Relaxed surfaces of RhIrS3 (R-3)

Miller indices refer to the conventional cell with roughly a = 5.9 Å, c = 16.1 Å. A slab's termination, or an adsorbate's site, needn't be the most stable one. Unless it was free, the lattice is the bulk crystal's, which may come from another functional.

A (01-12) slab (6 Ir, 6 Rh and 18 S atoms), relaxed in r2SCAN+rVV10:
30
Lattice="5.9803 0 0 0 6.2752 0 0 0 25.5858" pbc="T T F"
S 2.124 1.061 7.172
S 0.838 4.201 7.16
Ir 0.084 2.049 7.726
Rh 2.888 5.16 7.722
S 4.8 0.206 8.467
S 4.163 3.315 8.482
Ir 2.965 1.506 9.387
Rh 0.017 4.655 9.384
S 0.93 2.502 9.771
S 2.072 5.638 9.785
S 3.878 1.288 11.501
S 5.079 4.425 11.509
Rh 5.964 2.237 11.904
Ir 3.003 5.384 11.909
S 1.197 0.425 12.804
S 1.793 3.576 12.782
Rh 3.006 1.764 13.681
Ir 5.967 4.892 13.676
S 5.092 2.714 14.085
S 3.892 5.851 14.076
S 2.06 1.5 15.815
S 0.918 4.639 15.8
Ir 0.025 2.496 16.199
Rh 2.973 5.622 16.202
S 4.808 0.687 17.104
S 4.17 3.796 17.118
Ir 2.906 1.953 17.86
Rh 0.102 5.117 17.863
S 0.867 2.94 18.414
S 2.152 6.076 18.425

A (0001) slab (6 Ir, 6 Rh and 18 S atoms), relaxed in r2SCAN+rVV10:
30
Lattice="5.9803 0 0 -2.9902 5.1791 0 0 0 29.4957" pbc="T T F"
Rh 0 0 7.548
S 2.11 0.106 8.17
S 4.834 1.774 8.17
S 2.027 3.299 8.17
Ir 0 3.453 9.297
Ir 2.99 1.726 9.659
S 0.936 1.896 10.82
S -1.816 3.421 10.82
S 0.88 5.042 10.82
Rh 0 0 11.848
Rh 0 3.453 12.427
S 1.785 0.004 13.443
S 5.085 1.544 13.443
S 2.101 3.631 13.443
Ir 2.99 1.726 14.467
Ir 0 0 15.028
S 3.886 0.182 16.052
S 1.205 1.723 16.052
S 3.879 3.274 16.052
Rh 0 3.453 17.069
Rh 2.99 1.726 17.648
S -0.88 1.864 18.675
S 1.816 3.485 18.675
S -0.936 5.01 18.675
Ir 0 0 19.836
Ir 0 3.453 20.198
S 0.88 1.62 21.326
S -2.027 3.607 21.326
S 1.147 5.131 21.326
Rh 2.99 1.726 21.948

A (10-14) slab (8 Ir, 8 Rh and 24 S atoms), relaxed in r2SCAN+rVV10:
40
Lattice="5.9803 0 0 0 8.6685 0 0 0 26.8462" pbc="T T F"
S 1.154 6.891 7.221
S 3.908 8.208 8.047
S 2.127 3.821 8.161
Ir 2.895 6.006 8.446
Rh 3.054 1.65 8.606
Ir 5.979 7.675 9.044
Rh 0.046 3.373 9.106
S 0.902 1.15 9.336
S 5.027 5.498 9.322
S 4.213 2.423 10.304
S 1.81 6.743 10.267
S 5.095 7.955 11.247
S 0.899 3.601 11.257
Rh 0.014 5.732 11.549
Ir 0.002 1.42 11.568
Rh 2.998 7.467 12.148
Ir 3.001 3.13 12.153
S 2.1 0.945 12.481
S 3.887 5.267 12.479
S 4.778 2.163 13.426
S 1.202 6.506 13.42
S 2.093 3.402 14.368
S 3.88 7.724 14.365
Rh 2.982 1.201 14.698
Ir 2.979 5.538 14.693
Rh 5.967 2.936 15.297
Ir 5.978 7.248 15.278
S 0.885 0.714 15.6
S 5.082 5.067 15.589
S 1.768 6.245 16.542
S 4.17 1.925 16.58
S 0.953 3.171 17.524
S 5.079 7.519 17.51
Rh 5.935 5.296 17.741
Ir 0.001 0.993 17.803
Rh 2.926 7.019 18.24
Ir 3.085 2.663 18.4
S 3.853 4.848 18.685
S 2.073 0.46 18.799
S 4.826 1.778 19.625

A (11-26) slab (12 Ir, 12 Rh and 36 S atoms), relaxed in r2SCAN+rVV10:
60
Lattice="8.6685 0 0 -4.1258 9.5011 0 0 0 27.3257" pbc="T T F"
S -1.487 4.814 7.177
S 1.563 4.22 8.395
Ir -2.137 6.429 8.644
S -0.092 7.56 8.573
Rh 1.98 6.511 8.707
S 5.837 2.511 8.883
Ir -0.634 3.6 8.983
Rh 3.731 3.506 9.146
S 4.294 5.764 9.136
S 3.022 8.64 9.116
S -1.294 5.213 10.332
S -2.589 8.129 10.314
Ir 6.363 0.889 10.511
S -0.132 1.868 10.455
Rh 2.02 0.927 10.57
Rh -0.342 7.364 10.946
Ir 3.947 7.37 10.941
S 1.786 6.44 10.951
S 4.22 0.17 11.078
S 2.966 2.983 11.124
S 6.092 2.442 12.29
S 3.211 9.111 12.272
Ir 2.258 4.731 12.47
Rh 6.557 4.733 12.452
S 4.435 5.697 12.484
S 1.775 0.788 12.902
Rh -0.364 1.708 12.887
Ir 3.965 1.728 12.912
S 0.114 4.005 13.061
S -1.144 6.841 13.07
S 3.228 3.474 14.255
S 1.971 6.311 14.265
S 4.436 0.027 14.424
Ir -1.88 8.588 14.413
Rh 2.449 8.608 14.439
S 6.318 4.618 14.842
Ir -0.174 5.585 14.855
Rh 4.196 5.583 14.874
S 4.661 7.874 15.036
S 7.542 1.205 15.054
S 1.99 0.645 16.247
S -0.881 7.332 16.202
Ir 6.806 2.945 16.385
Rh 2.426 2.952 16.38
S 0.299 3.876 16.375
Rh 0.065 9.389 16.755
Ir 4.39 9.427 16.815
S 2.216 8.448 16.87
S 4.673 2.187 17.012
S 3.379 5.103 16.993
S 7.731 1.676 18.21
S 6.459 4.552 18.19
Rh -1.647 6.809 18.18
Ir 2.718 6.716 18.342
S 4.916 7.805 18.443
Rh 0.104 3.804 18.619
Ir 4.221 3.887 18.681
S 2.177 2.756 18.752
S 0.522 6.096 18.931
S 3.571 5.502 20.148
